Relaxed crystal structures

SnGe4Te5 (R3m), relaxed in r2SCAN+rVV10:
{"group": "R3m", "cell": {"a": 4.225, "c": 54.449}, "sites": [["Sn", "3a", 0, 0, 0], ["Te", "3a", 0, 0, 0.6979], ["Ge", "3a", 0, 0, 0.4028], ["Te", "3a", 0, 0, 0.096], ["Ge", "3a", 0, 0, 0.8009], ["Te", "3a", 0, 0, 0.4942], ["Ge", "3a", 0, 0, 0.1992], ["Te", "3a", 0, 0, 0.8924], ["Ge", "3a", 0, 0, 0.5972], ["Te", "3a", 0, 0, 0.2905]]}

SnGe5Te3 (P3m1), relaxed in r2SCAN+rVV10:
{"group": "P3m1", "cell": {"a": 4.174, "c": 16.404}, "sites": [["Te", "1a", 0, 0, 0], ["Sn", "1b", "1/3", "2/3", 0.1138], ["Te", "1c", "2/3", "1/3", 0.2356], ["Ge", "1a", 0, 0, 0.3426], ["Te", "1b", "1/3", "2/3", 0.4406], ["Ge", "1b", "1/3", "2/3", 0.6007], ["Ge", "1c", "2/3", "1/3", 0.6449], ["Ge", "1c", "2/3", "1/3", 0.795], ["Ge", "1a", 0, 0, 0.8395]]}

SnAs4Te4 (P-3m1), relaxed in r2SCAN+rVV10:
{"group": "P-3m1", "cell": {"a": 4.094, "c": 16.54}, "sites": [["Sn", "1a", 0, 0, 0], ["Te", "2d", "1/3", "2/3", 0.1198], ["As", "2d", "1/3", "2/3", 0.7665], ["Te", "2c", 0, 0, 0.3267], ["As", "2d", "1/3", "2/3", 0.464]]}

SnGe4Te5 (I4/m), relaxed in r2SCAN+rVV10:
{"group": "I4/m", "cell": {"a": 9.513, "c": 6.024}, "sites": [["Sn", "2a", 0, 0, 0], ["Ge", "8h", 0.198, 0.3997, 0], ["Te", "2b", 0, 0, 0.5], ["Te", "8h", 0.3087, 0.102, 0]]}

SnGe4Te5 (P1), relaxed in r2SCAN+rVV10:
{"group": "P1", "cell": {"a": 7.415, "b": 7.683, "c": 6.122, "alpha": 63.68, "beta": 64.84, "gamma": 78.28}, "sites": [["Sn", "1a", 0, 0, 0], ["Ge", "1a", 0.2025, 0.5879, 0.5901], ["Ge", "1a", 0.3978, 0.1901, 0.1908], ["Ge", "1a", 0.5931, 0.7899, 0.7938], ["Ge", "1a", 0.8031, 0.3952, 0.3823], ["Te", "1a", 0.0097, 0.0342, 0.4906], ["Te", "1a", 0.2162, 0.6155, 0.1104], ["Te", "1a", 0.4176, 0.2319, 0.6979], ["Te", "1a", 0.5943, 0.8228, 0.3173], ["Te", "1a", 0.8075, 0.4355, 0.8998]]}

SnGe5Te3 (P3m1), relaxed in r2SCAN+rVV10:
{"group": "P3m1", "cell": {"a": 4.111, "c": 15.509}, "sites": [["Sn", "1a", 0, 0, 0], ["Te", "1b", "1/3", "2/3", 0.1533], ["Ge", "1c", "2/3", "1/3", 0.2508], ["Te", "1a", 0, 0, 0.3831], ["Ge", "1b", "1/3", "2/3", 0.4825], ["Ge", "1c", "2/3", "1/3", 0.5915], ["Ge", "1a", 0, 0, 0.6708], ["Ge", "1b", "1/3", "2/3", 0.7491], ["Te", "1c", "2/3", "1/3", 0.8862]]}

SnGe4Te5 (R3m), relaxed in PBE:
{"group": "R3m", "cell": {"a": 4.28, "c": 55.061}, "sites": [["Sn", "3a", 0, 0, 0], ["Te", "3a", 0, 0, 0.6981], ["Ge", "3a", 0, 0, 0.4026], ["Te", "3a", 0, 0, 0.0959], ["Ge", "3a", 0, 0, 0.8008], ["Te", "3a", 0, 0, 0.4941], ["Ge", "3a", 0, 0, 0.199], ["Te", "3a", 0, 0, 0.8924], ["Ge", "3a", 0, 0, 0.5971], ["Te", "3a", 0, 0, 0.2904]]}
